Relaxed point defects in Al3FO4 (Cmcm)

Each is one defect in a periodic cell, named by the atoms that it adds and removes. Nearby atoms may have rearranged, and its site needn't be the most stable one. Unless it was free, the lattice is the bulk crystal's, which may come from another functional.

Si in place of one Al atom (Al29F10O40Si, charge -1), loosely relaxed in r2SCAN:
80
Lattice="0 9.558 0 8.4169 4.779 0 0 0 -10.0833" pbc="T T T"
Al 1.677 6.161 -9.807
Al 8.381 6.227 -9.754
Al 5.011 6.149 -9.675
Al 3.369 10.932 -9.722
Al 6.731 10.937 -9.678
O 0.012 6.758 -9.448
O 3.335 6.823 -9.394
O 1.675 1.987 -9.215
O 6.68 6.811 -9.218
O 5.049 11.578 -9.213
O 1.694 4.529 -9.011
O 3.355 9.31 -8.952
O 5.028 4.526 -8.862
O 6.683 9.302 -8.887
O 8.245 14.162 -8.944
Al 1.685 3.336 -7.735
Al 3.057 8.083 -7.7
Si 0.402 8.524 -7.665
F 3.376 2.79 -7.554
Al 5.135 3.296 -7.562
F 4.884 7.529 -7.551
F 8.398 7.562 -7.577
Al 6.627 8.067 -7.587
F 6.87 12.358 -7.586
F 2.244 6.498 -7.296
O 8.333 14.008 -6.251
O 1.672 4.264 -6.249
O 5.088 4.383 -6.153
O 3.273 9.025 -6.182
O 6.716 9.181 -6.205
O 6.719 6.689 -5.911
O 5.048 11.409 -5.902
O 1.692 1.775 -5.781
O 0.059 6.623 -5.721
Al 1.745 5.92 -5.586
Al 3.379 10.689 -5.47
Al 8.392 6.057 -5.426
Al 6.772 10.811 -5.443
Al 5.121 5.98 -5.32
O 3.446 6.5 -5.343
Al 1.696 3.413 -4.681
Al 0.018 8.178 -4.675
Al 5.063 3.446 -4.614
Al 3.386 8.145 -4.56
Al 6.747 8.28 -4.641
O 3.378 2.804 -4.157
O 8.402 7.563 -4.191
O 6.734 12.359 -4.204
O 5.173 7.611 -4.054
O 1.658 7.683 -4.036
O 1.623 5.048 -3.945
O 8.366 5.047 -3.927
O 3.451 9.834 -3.88
O 6.759 9.882 -3.865
O 5.203 5.043 -3.775
Al 1.673 6.288 -2.697
Al 0.005 1.415 -2.624
Al 3.384 11.057 -2.613
Al 6.726 11.054 -2.554
F 1.669 2.02 -2.51
Al 5.093 6.31 -2.519
F 3.383 6.786 -2.537
F 5.055 11.621 -2.534
F 8.393 11.586 -2.456
F 6.801 6.79 -2.401
O 1.702 5.216 -1.274
O 0.02 0.432 -1.171
O 3.388 10.007 -1.198
O 5.035 5.216 -1.126
O 6.685 9.995 -1.15
O 5.06 7.738 -0.881
O 1.679 7.797 -0.876
O 3.364 2.949 -0.812
O 8.408 7.777 -0.752
O 6.684 12.538 -0.846
Al 1.688 3.625 -0.473
Al 3.366 8.373 -0.452
Al 5.039 3.608 -0.353
Al 6.699 8.391 -0.376
Al 8.39 13.113 -0.446

Si in place of one Al atom (Al29F10O40Si, atomic moments summing to 0.7 μB), loosely relaxed in r2SCAN:
80
Lattice="0 9.558 0 8.4169 4.779 0 0 0 -10.0833" pbc="T T T"
Al 4.968 6.058 -9.79
Al 1.68 6.083 -9.728
Al 3.446 10.842 -9.708
Al 6.724 10.784 -9.666
Si 8.237 5.913 -9.572
O 6.679 6.59 -9.412
O 8.385 11.449 -9.27
O 1.951 2.078 -9.16
O 3.357 6.722 -9.234
O 5.086 11.512 -9.233
O 5.006 4.45 -8.993
O 1.683 4.491 -8.943
O 6.733 9.148 -8.908
O 3.437 9.228 -8.918
O 8.227 13.908 -8.888
Al 1.728 3.288 -7.65
Al 5.067 3.356 -7.633
F 5.108 7.514 -7.59
F 1.677 7.631 -7.615
Al 3.403 8.076 -7.578
F 0.005 2.85 -7.5
Al 6.757 8.149 -7.456
F 6.71 12.276 -7.535
Al 8.39 12.819 -7.454
F 3.434 2.792 -7.377
O 1.708 4.419 -6.255
O 5.131 4.441 -6.244
O 3.41 9.218 -6.22
O 8.406 14.016 -6.158
O 6.719 9.264 -6.139
O 0.024 6.719 -5.932
O 3.383 6.712 -5.931
O 6.745 6.74 -5.865
O 1.682 1.891 -5.831
O 5.09 11.461 -5.759
Al 1.702 6.039 -5.483
Al 5.068 6.054 -5.463
Al 0.007 1.298 -5.364
Al 3.387 10.843 -5.421
Al 6.765 10.868 -5.357
Al 1.698 3.473 -4.702
Al 5.069 3.484 -4.674
Al 3.375 8.291 -4.664
Al 0.029 8.322 -4.598
Al 6.745 8.298 -4.6
O 0.008 2.865 -4.182
O 3.369 2.866 -4.199
O 1.694 7.62 -4.22
O 5.047 7.633 -4.178
O 6.793 12.431 -4.179
O 1.687 5.102 -3.934
O 5.038 5.12 -3.917
O 3.363 9.893 -3.871
O 0.004 0.363 -3.782
O 6.813 9.909 -3.815
Al 1.699 6.195 -2.586
Al 5.028 6.278 -2.588
F 5.079 11.547 -2.599
F 1.697 1.962 -2.517
F 0.047 6.804 -2.477
F 3.34 6.828 -2.52
F 6.718 6.794 -2.521
Al 3.386 11.055 -2.53
Al 6.761 11.054 -2.471
Al 0.005 1.55 -2.438
O 1.726 5.131 -1.193
O 5.014 5.126 -1.248
O 3.396 9.908 -1.174
O 6.716 9.891 -1.14
O 3.417 2.856 -0.959
O 8.364 5.158 -1.028
O 0.026 2.893 -0.946
O 5.029 7.641 -0.859
O 6.718 12.405 -0.92
O 1.669 7.689 -0.766
Al 5.049 3.513 -0.468
Al 1.722 3.489 -0.39
Al 6.746 8.246 -0.414
Al 3.367 8.303 -0.387
Al 8.38 12.983 -0.379

Si in place of one Al atom (Al29F10O40Si, charge -3), loosely relaxed in r2SCAN:
80
Lattice="0 9.558 0 8.4169 4.779 0 0 0 -10.0833" pbc="T T T"
Al 1.694 6.136 -9.799
Al 8.339 6.24 -9.811
Al 3.372 10.921 -9.779
Al 4.993 6.154 -9.678
Al 6.73 11.005 -9.595
O 0.05 6.694 -9.498
O 1.7 2.024 -9.369
O 3.333 6.809 -9.443
O 4.969 11.622 -9.331
O 6.641 6.831 -9.216
O 1.835 4.505 -9.007
O 3.52 9.321 -8.995
O 8.269 14.171 -9.011
O 4.991 4.531 -8.886
O 6.516 9.343 -8.876
Al 1.666 3.266 -7.755
F 8.326 8.001 -7.721
F 6.641 12.014 -7.675
Al 5.094 3.284 -7.622
F 4.818 7.497 -7.558
Al 6.538 8.083 -7.597
Al 2.94 8.314 -7.645
Si 0.778 9.527 -7.593
F 3.364 2.664 -7.537
F 2.043 6.733 -7.274
O 8.273 13.785 -6.252
O 1.768 4.19 -6.234
O 5.086 4.326 -6.176
O 6.59 9.158 -6.184
O 3.415 9.034 -6.077
O 6.708 6.667 -5.974
O 5.031 11.388 -5.745
Al 0.023 1.189 -5.589
Al 1.738 5.876 -5.603
O 0.029 6.453 -5.607
O 1.8 1.711 -5.424
Al 5.124 5.942 -5.372
O 3.445 6.462 -5.388
Al 6.74 10.762 -5.414
Al 3.447 10.648 -5.316
Al 0.011 8.09 -4.724
Al 6.744 8.226 -4.663
Al 1.727 3.365 -4.616
Al 5.09 3.424 -4.598
Al 3.412 8.107 -4.514
O 8.369 7.537 -4.225
O 5.178 7.56 -4.057
O 6.734 12.309 -4.145
O 3.448 2.864 -3.995
O 8.335 4.987 -4.007
O 1.671 7.659 -4.046
O 1.646 5.018 -3.931
O 5.252 5.044 -3.804
O 3.501 9.799 -3.753
O 6.744 9.808 -3.838
Al 8.416 6.119 -2.736
Al 1.676 6.278 -2.692
F 3.397 6.74 -2.58
Al 6.746 11.004 -2.568
Al 3.385 11.135 -2.555
F 1.615 2.04 -2.527
Al 5.125 6.312 -2.538
F 8.4 11.555 -2.457
F 6.833 6.78 -2.407
F 5.101 11.57 -2.442
O 1.706 5.202 -1.278
O 0.023 0.434 -1.228
O 3.32 9.999 -1.211
O 5.045 5.226 -1.141
O 6.695 10.043 -1.112
O 3.359 2.96 -0.959
O 1.7 7.794 -0.919
O 5.063 7.75 -0.948
O 6.708 12.592 -0.779
O 8.362 7.847 -0.678
Al 1.69 3.612 -0.482
Al 3.379 8.365 -0.462
Al 5.035 3.603 -0.395
Al 0.004 8.319 -0.387
Al 6.659 8.452 -0.352

Si in place of one Al atom (Al29F10O40Si, charge -2, atomic moments summing to 0.5 μB), loosely relaxed in r2SCAN:
80
Lattice="0 9.558 0 8.4169 4.779 0 0 0 -10.0833" pbc="T T T"
Al 1.685 6.182 -9.804
Al 8.359 6.238 -9.783
Al 3.375 10.936 -9.78
Al 5.008 6.159 -9.689
Al 6.733 10.983 -9.576
O 0.028 6.719 -9.506
O 3.346 6.839 -9.366
O 1.695 2.026 -9.298
O 4.99 11.617 -9.318
O 6.665 6.826 -9.211
O 1.761 4.541 -9.018
O 3.533 9.334 -8.993
O 8.23 14.162 -8.969
O 5.012 4.536 -8.895
O 6.644 9.315 -8.844
Al 1.707 3.344 -7.755
Al 3.075 8.177 -7.709
F 6.671 12.038 -7.662
Al 5.123 3.298 -7.625
F 8.404 7.668 -7.603
Al 6.614 8.062 -7.571
Si 0.838 9.263 -7.65
F 3.382 2.739 -7.534
F 4.881 7.502 -7.527
F 2.062 6.681 -7.274
O 1.723 4.256 -6.256
O 5.107 4.328 -6.176
O 6.67 9.146 -6.168
O 8.341 13.913 -6.239
O 3.377 9.027 -6.141
O 6.727 6.645 -5.927
O 5.02 11.367 -5.765
O 1.706 1.759 -5.666
Al 1.723 5.927 -5.591
O 0.011 6.515 -5.636
Al 5.122 5.936 -5.361
Al 8.391 5.998 -5.431
O 3.454 6.473 -5.404
Al 3.384 10.666 -5.4
Al 6.738 10.773 -5.407
Al 1.693 3.398 -4.674
Al 8.415 12.887 -4.712
Al 5.06 3.406 -4.612
Al 3.401 8.118 -4.557
Al 6.744 8.257 -4.615
O 8.381 7.535 -4.193
O 6.722 12.34 -4.157
O 3.37 2.819 -4.094
O 1.665 7.637 -4.088
O 5.169 7.576 -4.056
O 1.632 5.023 -3.944
O 8.352 4.986 -3.936
O 5.193 5.027 -3.801
O 3.414 9.807 -3.827
O 6.741 9.846 -3.811
Al 8.411 6.135 -2.655
Al 1.674 6.267 -2.712
F 3.379 6.787 -2.563
Al 3.359 11.096 -2.6
F 1.622 2.02 -2.516
Al 5.092 6.301 -2.547
Al 6.73 11.06 -2.521
F 5.052 11.589 -2.512
F 8.411 11.569 -2.458
F 6.804 6.757 -2.413
O 1.719 5.227 -1.276
O 0.023 0.426 -1.18
O 3.34 10.005 -1.223
O 5.014 5.228 -1.145
O 6.665 10.038 -1.094
O 3.346 2.962 -0.92
O 5.068 7.74 -0.906
O 1.704 7.816 -0.86
O 6.691 12.576 -0.857
O 8.38 7.816 -0.722
Al 1.686 3.634 -0.488
Al 3.389 8.384 -0.461
Al 5.031 3.604 -0.401
Al 8.397 13.095 -0.393
Al 6.681 8.438 -0.346

Si in place of one Al atom (Al59F20O80Si, charge +1), relaxed in r2SCAN:
160
Lattice="5.0501 -4.779 10.0833 5.0501 -4.779 -10.0833 11.7836 4.779 0" pbc="T T T"
Al 8.414 -3.496 -9.702
O 10.09 -2.84 -9.257
O 16.826 -0.339 -8.924
F 8.419 -2.008 -7.563
F 11.771 -2.004 -7.564
F 15.141 -2.018 -7.563
Al 13.454 -1.46 -7.563
Al 16.828 -1.463 -7.564
Al 10.094 -1.448 -7.564
O 8.403 -5.112 -6.207
O 10.096 -0.328 -6.198
O 13.466 -0.337 -6.203
O 16.826 -0.34 -6.202
O 13.457 -2.858 -5.898
O 3.375 -2.847 -5.874
O 6.735 -2.844 -5.878
O 10.09 -2.841 -5.87
Al 15.14 -3.471 -5.473
Al 5.056 -3.498 -5.42
Al 8.414 -3.497 -5.425
Al 11.77 -3.491 -5.428
Al 13.474 1.285 -5.419
Al 8.419 -6.068 -4.664
Al 6.731 -1.274 -4.657
Al 13.459 -1.273 -4.65
Al 10.092 -1.276 -4.648
Al 16.83 -1.277 -4.647
O 5.058 -1.926 -4.181
O 8.408 -1.925 -4.182
O 11.781 -1.931 -4.195
O 15.14 -1.929 -4.203
O 18.51 -1.929 -4.205
O 8.426 -4.451 -3.872
O 11.798 -4.45 -3.874
O 5.061 -4.437 -3.866
O 15.133 -4.429 -3.939
O 10.085 0.343 -3.852
O 13.469 0.343 -3.869
Al 15.138 -3.304 -2.555
F 8.423 -7.543 -2.545
Al 5.061 -3.3 -2.512
Al 8.427 -3.322 -2.528
Al 11.774 -3.321 -2.53
Al 18.515 -3.296 -2.527
F 3.373 -2.764 -2.498
F 6.754 -2.754 -2.475
F 13.449 -2.753 -2.496
F 16.821 -2.765 -2.527
F 10.101 -2.74 -2.503
Al 10.088 1.477 -2.492
Al 13.465 1.482 -2.517
F 11.772 2.015 -2.517
O 5.061 -4.433 -1.157
O 15.135 -4.435 -1.193
O 18.518 -4.435 -1.174
O 3.376 0.329 -1.172
O 6.749 0.329 -1.168
O 13.438 0.34 -1.166
O 8.451 -4.413 -1.139
O 11.759 -4.413 -1.142
O 10.083 0.353 -1.107
O 10.108 -6.704 -0.861
O 13.458 -6.703 -0.861
O 18.528 -1.917 -0.857
O 5.064 -1.928 -0.818
O 11.754 -1.923 -0.753
O 15.141 -1.921 -0.827
O 10.09 2.852 -0.84
O 13.46 2.851 -0.838
O 8.447 -1.925 -0.746
Al 8.427 -6.055 -0.389
Al 11.781 -6.052 -0.386
Al 15.142 -6.054 -0.397
Al 3.369 -1.288 -0.38
Al 6.736 -1.277 -0.364
Al 10.1 -1.258 -0.361
Al 13.467 -1.268 -0.372
Al 16.838 -1.278 -0.387
Al 11.781 3.503 -0.396
Al 10.106 -8.276 0.377
Al 5.05 -3.495 0.401
Al 8.409 -3.493 0.43
Al 11.799 -3.49 0.425
Al 15.156 -3.487 0.372
Al 18.524 -3.493 0.376
Al 6.72 1.289 0.385
Al 10.09 1.31 0.427
Al 13.464 1.289 0.386
O 8.425 -7.625 0.831
O 11.785 -7.623 0.835
O 3.363 -2.848 0.836
O 16.844 -2.85 0.824
O 6.741 -2.839 0.9
O 13.467 -2.837 0.888
O 8.407 1.922 0.854
O 11.773 1.92 0.852
O 10.104 -2.8 1.06
O 8.433 -5.12 1.174
O 11.776 -5.116 1.174
O 15.146 -5.106 1.154
O 18.517 -5.115 1.161
O 3.352 -0.332 1.164
O 6.704 -0.323 1.172
O 13.494 -0.324 1.172
O 16.852 -0.338 1.168
O 10.102 -0.371 1.253
F 10.105 -6.813 2.52
Al 8.426 -6.269 2.52
Al 11.782 -6.263 2.52
F 5.018 -2.014 2.52
F 15.185 -2.022 2.52
F 18.528 -2.034 2.52
F 8.44 -1.839 2.521
F 11.767 -1.843 2.521
Al 3.346 -1.46 2.52
Al 6.688 -1.463 2.52
Si 10.104 -1.499 2.517
Al 13.518 -1.461 2.52
Al 16.856 -1.469 2.52
F 13.456 2.761 2.52
O 10.101 -0.373 3.784
O 8.433 -5.121 3.866
O 11.776 -5.116 3.867
O 6.704 -0.324 3.869
O 13.494 -0.325 3.87
O 16.852 -0.339 3.872
O 10.104 -2.801 3.987
O 6.741 -2.839 4.14
O 16.844 -2.851 4.216
O 3.362 -2.849 4.204
O 13.467 -2.838 4.153
O 11.773 1.919 4.187
Al 5.05 -3.495 4.639
Al 8.408 -3.494 4.611
Al 11.799 -3.491 4.617
Al 15.155 -3.489 4.666
Al 13.464 1.289 4.655
Al 8.427 -6.056 5.429
Al 6.735 -1.278 5.405
Al 10.099 -1.261 5.397
Al 13.467 -1.269 5.413
Al 16.839 -1.279 5.427
O 8.446 -1.926 5.789
O 11.754 -1.923 5.795
O 5.064 -1.929 5.858
O 15.141 -1.923 5.869
O 18.528 -1.918 5.898
O 5.061 -4.434 6.197
O 8.451 -4.415 6.18
O 11.76 -4.414 6.183
O 13.438 0.339 6.207
F 6.753 -2.754 7.516
F 13.449 -2.752 7.537
F 10.101 -2.741 7.544
Al 5.061 -3.3 7.552
Al 8.427 -3.321 7.568
Al 11.774 -3.321 7.57
O 5.061 -4.436 8.906
O 11.781 -1.931 9.235
Al 13.459 -1.272 9.69

Si in place of one Al atom (Al29F10O40Si, charge +1), relaxed in HSE06:
80
Lattice="0 9.558 0 8.4169 4.779 0 0 0 -10.0833" pbc="T T T"
Al 0 1.3 -9.68
Al 1.694 6.059 -9.662
Al 5.042 6.065 -9.694
Al 3.376 10.844 -9.693
Al 6.725 10.84 -9.663
O 1.68 1.911 -9.243
O 3.357 6.718 -9.197
O 6.737 6.691 -9.244
O 5.061 11.498 -9.199
O 0.001 6.754 -9.024
O 1.666 4.432 -8.914
O 5.02 4.451 -8.916
O 3.399 9.229 -8.916
O 6.751 9.213 -8.917
O 0.001 9.18 -8.839
F -0.001 2.723 -7.563
F 3.343 2.752 -7.564
Al 1.672 3.302 -7.564
Al 5.01 3.322 -7.564
F 5.076 7.531 -7.564
F 1.655 7.717 -7.564
Si 0 8.059 -7.571
Al 3.409 8.1 -7.564
Al 6.746 8.084 -7.566
F 6.762 12.497 -7.564
O 0.001 9.175 -6.298
O 1.666 4.43 -6.211
O 5.02 4.449 -6.21
O 3.399 9.228 -6.211
O 6.752 9.208 -6.212
O 0 6.752 -6.097
O 1.68 1.909 -5.886
O 3.357 6.716 -5.931
O 6.738 6.687 -5.882
O 5.061 11.495 -5.929
Al 0.001 1.293 -5.454
Al 1.694 6.057 -5.465
Al 6.725 10.836 -5.466
Al 5.042 6.063 -5.434
Al 3.376 10.842 -5.435
Al 1.681 3.483 -4.662
Al 5.052 3.501 -4.673
Al 0 8.282 -4.686
Al 3.366 8.28 -4.673
Al 6.737 8.261 -4.663
O 1.654 7.619 -4.283
O 6.764 12.397 -4.28
O 0.001 2.837 -4.203
O 3.375 2.842 -4.216
O 5.042 7.622 -4.215
O 0.001 0.329 -3.922
O 1.66 5.119 -3.902
O 5.042 5.113 -3.881
O 3.374 9.892 -3.881
O 6.759 9.898 -3.903
Al 0 1.449 -2.529
F 1.687 1.988 -2.522
Al 1.668 6.198 -2.523
Al 5.035 6.241 -2.523
F 0.002 6.816 -2.522
F 3.332 6.804 -2.522
F 6.731 6.769 -2.523
Al 3.383 11.017 -2.522
Al 6.751 10.98 -2.525
F 5.085 11.582 -2.522
O 5.043 5.115 -1.163
O 3.374 9.893 -1.162
O 0 0.336 -1.13
O 1.66 5.122 -1.141
O 6.759 9.903 -1.143
O 0.001 2.844 -0.839
O 3.375 2.845 -0.828
O 1.653 7.621 -0.761
O 5.043 7.624 -0.829
O 6.764 12.401 -0.763
Al 1.681 3.486 -0.381
Al 5.051 3.503 -0.371
Al 0 8.289 -0.368
Al 3.366 8.28 -0.371
Al 6.738 8.266 -0.383

Si in place of one Al atom (Al29F10O40Si, atomic moments summing to 0.6 μB), loosely relaxed in HSE06:
80
Lattice="0 9.558 0 8.4169 4.779 0 0 0 -10.0833" pbc="T T T"
Al 1.682 6.2 -9.763
Al 8.404 6.238 -9.756
Al 5.047 6.16 -9.697
Al 6.724 10.943 -9.713
Al 3.357 10.956 -9.707
O 3.379 6.83 -9.318
O 8.408 11.599 -9.33
O 1.666 2.02 -9.209
O 6.715 6.822 -9.227
O 5.06 11.583 -9.177
O 1.68 4.57 -8.985
O 5.042 4.541 -8.878
O 3.306 9.317 -8.927
O 6.704 9.32 -8.909
O 8.273 14.156 -8.932
Al 1.672 3.368 -7.718
Al 3.299 8.08 -7.684
Si 0.013 8.351 -7.674
F 3.348 2.793 -7.558
Al 5.05 3.316 -7.587
F 8.408 7.577 -7.552
Al 6.696 8.108 -7.616
F 6.846 12.455 -7.582
F 4.994 7.525 -7.538
F 2.029 6.877 -7.314
O 1.694 4.333 -6.257
O 8.358 13.956 -6.253
O 5.094 4.355 -6.16
O 3.306 9.05 -6.208
O 6.714 9.141 -6.191
O 6.751 6.636 -5.856
O 5.056 11.395 -5.919
O 1.696 1.795 -5.816
O 8.397 11.379 -5.741
Al 1.721 5.984 -5.552
O 3.471 6.512 -5.514
Al 3.377 10.701 -5.472
Al 0.007 1.245 -5.423
Al 6.731 10.755 -5.415
Al 5.131 5.951 -5.337
Al 1.706 3.414 -4.709
Al 8.415 12.919 -4.667
Al 5.052 3.424 -4.62
Al 3.405 8.125 -4.618
Al 6.758 8.22 -4.636
O 0.016 2.76 -4.178
O 3.38 2.761 -4.181
O 1.673 7.587 -4.15
O 6.71 12.328 -4.166
O 5.149 7.575 -4.073
O 1.657 5.027 -3.948
O 8.412 5.007 -3.925
O 3.43 9.792 -3.903
O 6.746 9.835 -3.856
O 5.149 5.023 -3.794
Al 1.682 6.234 -2.698
Al 0.023 1.411 -2.635
Al 3.385 10.994 -2.631
Al 6.731 11.046 -2.581
F 1.696 1.99 -2.499
Al 5.081 6.291 -2.545
F 0 6.829 -2.483
F 3.366 6.803 -2.529
F 5.041 11.593 -2.499
F 6.798 6.768 -2.441
O 0.023 0.44 -1.164
O 1.692 5.247 -1.23
O 3.399 10.011 -1.171
O 6.724 10.005 -1.163
O 5.042 5.223 -1.136
O 5.065 7.745 -0.861
O 0.005 3 -0.772
O 3.365 2.974 -0.757
O 1.683 7.799 -0.798
O 6.699 12.534 -0.821
Al 1.69 3.645 -0.444
Al 5.039 3.616 -0.362
Al 3.373 8.384 -0.424
Al 6.72 8.396 -0.395
Al 8.399 13.137 -0.443

Si in place of one Al atom (Al29F10O40Si, charge -1), relaxed in HSE06:
80
Lattice="0 9.558 0 8.4169 4.779 0 0 0 -10.0833" pbc="T T T"
Al 1.672 6.172 -9.814
Al 5.01 6.156 -9.673
Al 8.383 6.237 -9.749
Al 3.37 10.945 -9.721
Al 6.734 10.944 -9.679
O 0.011 6.761 -9.46
O 3.332 6.83 -9.393
O 1.675 1.996 -9.216
O 6.681 6.817 -9.218
O 5.052 11.583 -9.217
O 1.691 4.538 -9.018
O 3.349 9.319 -8.954
O 5.029 4.532 -8.869
O 6.681 9.307 -8.891
O 8.261 14.167 -8.934
Al 1.686 3.346 -7.743
Al 3.056 8.097 -7.702
Si 0.419 8.521 -7.664
F 3.379 2.798 -7.558
Al 5.14 3.303 -7.571
F 8.398 7.573 -7.575
Al 6.627 8.077 -7.592
F 6.87 12.367 -7.588
F 4.885 7.539 -7.55
F 2.221 6.527 -7.293
O 8.349 14.002 -6.254
O 1.675 4.258 -6.248
O 5.089 4.375 -6.152
O 3.268 9.022 -6.179
O 6.713 9.174 -6.2
O 6.721 6.681 -5.899
O 5.046 11.403 -5.894
O 1.694 1.769 -5.776
O 0.057 6.615 -5.708
Al 1.746 5.916 -5.59
Al 3.38 10.687 -5.469
Al 8.395 6.054 -5.422
Al 6.771 10.806 -5.443
Al 5.121 5.973 -5.32
O 3.448 6.499 -5.343
Al 1.696 3.403 -4.682
Al 0.017 8.165 -4.672
Al 5.06 3.437 -4.615
Al 3.386 8.138 -4.559
Al 6.747 8.269 -4.64
O 3.377 2.795 -4.157
O 8.402 7.552 -4.189
O 6.731 12.353 -4.205
O 5.171 7.604 -4.054
O 1.628 5.038 -3.952
O 1.66 7.674 -4.041
O 8.368 5.037 -3.929
O 3.45 9.827 -3.886
O 6.754 9.875 -3.869
O 5.199 5.037 -3.779
Al 1.674 6.279 -2.709
Al 0.005 1.401 -2.624
Al 3.384 11.047 -2.619
Al 6.725 11.046 -2.559
F 1.667 2.006 -2.51
Al 5.092 6.305 -2.524
F 3.382 6.785 -2.534
F 5.053 11.616 -2.528
F 8.392 11.581 -2.465
F 6.802 6.784 -2.404
O 1.701 5.222 -1.276
O 0.016 0.435 -1.158
O 3.39 10.016 -1.192
O 5.033 5.224 -1.123
O 6.684 9.998 -1.148
O 5.057 7.741 -0.873
O 1.679 7.805 -0.869
O 3.362 2.957 -0.807
O 6.685 12.543 -0.841
O 8.409 7.778 -0.75
Al 1.688 3.631 -0.475
Al 5.039 3.611 -0.354
Al 3.363 8.38 -0.449
Al 6.697 8.394 -0.374
Al 8.391 13.111 -0.442

Si in place of one Al atom (Al29F10O40Si, charge -2, atomic moments summing to 0.4 μB), relaxed in HSE06:
80
Lattice="0 9.558 0 8.4169 4.779 0 0 0 -10.0833" pbc="T T T"
Al 1.677 6.202 -9.814
Al 8.362 6.256 -9.781
Al 3.373 10.951 -9.777
Al 5.006 6.177 -9.698
Al 6.731 10.988 -9.578
O 0.02 6.733 -9.501
O 3.341 6.845 -9.373
O 1.694 2.045 -9.296
O 4.994 11.627 -9.329
O 6.668 6.835 -9.213
O 1.755 4.558 -9.027
O 3.529 9.349 -8.99
O 8.24 14.183 -8.963
O 5.015 4.549 -8.91
O 6.643 9.323 -8.847
Al 1.707 3.356 -7.77
Al 3.066 8.194 -7.708
F 6.655 12.04 -7.654
Al 5.123 3.319 -7.645
F 8.402 7.675 -7.601
Al 6.61 8.073 -7.575
Si 0.849 9.278 -7.647
F 3.388 2.742 -7.546
F 4.884 7.509 -7.536
F 2.064 6.69 -7.264
O 1.731 4.243 -6.256
O 5.104 4.314 -6.177
O 6.67 9.136 -6.159
O 8.349 13.91 -6.241
O 3.377 9.015 -6.133
O 6.729 6.631 -5.919
O 5.014 11.348 -5.738
O 1.709 1.745 -5.645
Al 1.726 5.918 -5.599
O 0.009 6.504 -5.635
Al 5.127 5.922 -5.363
Al 8.393 5.989 -5.426
O 3.461 6.46 -5.394
Al 3.382 10.65 -5.389
Al 6.735 10.764 -5.4
Al 1.696 3.378 -4.677
Al 0.001 8.095 -4.716
Al 5.06 3.386 -4.617
Al 3.402 8.103 -4.556
Al 6.742 8.245 -4.611
O 8.378 7.521 -4.192
O 6.726 12.331 -4.16
O 3.372 2.808 -4.084
O 1.667 7.62 -4.093
O 1.634 5.005 -3.957
O 5.169 7.566 -4.048
O 8.351 4.972 -3.935
O 5.196 5.012 -3.809
O 3.412 9.788 -3.822
O 6.745 9.836 -3.811
Al 8.409 6.123 -2.657
Al 1.674 6.249 -2.734
Al 5.091 6.29 -2.56
F 3.377 6.782 -2.559
Al 3.359 11.085 -2.605
F 1.619 2.009 -2.516
Al 6.734 11.052 -2.524
F 5.055 11.584 -2.509
F 8.414 11.567 -2.471
F 6.804 6.758 -2.417
O 1.712 5.239 -1.279
O 0.012 0.437 -1.169
O 3.341 10.016 -1.214
O 5.017 5.238 -1.147
O 6.672 10.044 -1.091
O 3.343 2.976 -0.915
O 5.067 7.751 -0.897
O 6.697 12.584 -0.86
O 1.7 7.832 -0.848
O 8.379 7.828 -0.718
Al 1.684 3.647 -0.49
Al 3.386 8.395 -0.451
Al 5.034 3.611 -0.41
Al 8.397 13.107 -0.384
Al 6.679 8.445 -0.344

Si in place of one Al atom (Al29F10O40Si, charge -3), loosely relaxed in HSE06:
80
Lattice="0 9.558 0 8.4169 4.779 0 0 0 -10.0833" pbc="T T T"
Al 1.687 6.159 -9.813
Al 8.34 6.254 -9.806
Al 3.369 10.931 -9.775
Al 4.994 6.163 -9.692
Al 6.73 11.014 -9.6
O 0.044 6.708 -9.491
O 3.335 6.805 -9.46
O 1.7 2.037 -9.357
O 4.967 11.628 -9.343
O 6.64 6.837 -9.222
O 1.823 4.525 -9.018
O 3.514 9.329 -8.993
O 8.273 14.189 -9
O 4.993 4.54 -8.899
O 6.522 9.352 -8.886
Al 1.667 3.286 -7.77
F 8.326 7.984 -7.734
F 6.625 12.017 -7.67
Al 5.095 3.306 -7.635
F 4.823 7.507 -7.564
Al 6.534 8.094 -7.609
Al 2.917 8.345 -7.636
Si 0.78 9.534 -7.58
F 3.372 2.682 -7.544
F 2.047 6.747 -7.266
O 1.765 4.183 -6.239
O 5.086 4.316 -6.173
O 6.601 9.148 -6.185
O 8.276 13.779 -6.243
O 3.417 9.026 -6.065
O 6.708 6.656 -5.96
O 5.029 11.37 -5.722
Al 0.027 1.185 -5.585
Al 1.739 5.871 -5.613
O 0.028 6.446 -5.606
O 1.806 1.704 -5.415
Al 5.126 5.935 -5.372
O 3.448 6.454 -5.379
Al 6.74 10.75 -5.413
Al 3.448 10.637 -5.302
Al 0.012 8.078 -4.721
Al 6.747 8.211 -4.667
Al 1.727 3.353 -4.622
Al 5.09 3.407 -4.598
Al 3.414 8.096 -4.508
O 8.371 7.527 -4.221
O 6.737 12.3 -4.144
O 3.447 2.855 -3.986
O 8.34 4.974 -4.007
O 1.674 7.641 -4.047
O 5.179 7.554 -4.05
O 1.65 5.003 -3.945
O 5.25 5.032 -3.813
O 6.747 9.796 -3.844
O 3.502 9.784 -3.743
Al 8.415 6.108 -2.737
Al 1.674 6.258 -2.714
F 3.393 6.74 -2.569
Al 6.749 10.992 -2.576
Al 3.386 11.129 -2.553
F 1.614 2.026 -2.526
Al 5.124 6.304 -2.549
F 8.402 11.55 -2.469
F 6.833 6.777 -2.415
F 5.106 11.572 -2.438
O 1.696 5.211 -1.281
O 0.013 0.444 -1.216
O 3.327 10.006 -1.2
O 5.049 5.229 -1.147
O 6.701 10.048 -1.112
O 3.353 2.97 -0.958
O 1.693 7.812 -0.9
O 5.065 7.756 -0.945
O 6.713 12.599 -0.773
O 8.363 7.85 -0.68
Al 1.687 3.621 -0.483
Al 3.378 8.368 -0.455
Al 5.037 3.606 -0.402
Al 0.003 8.331 -0.373
Al 6.659 8.455 -0.355
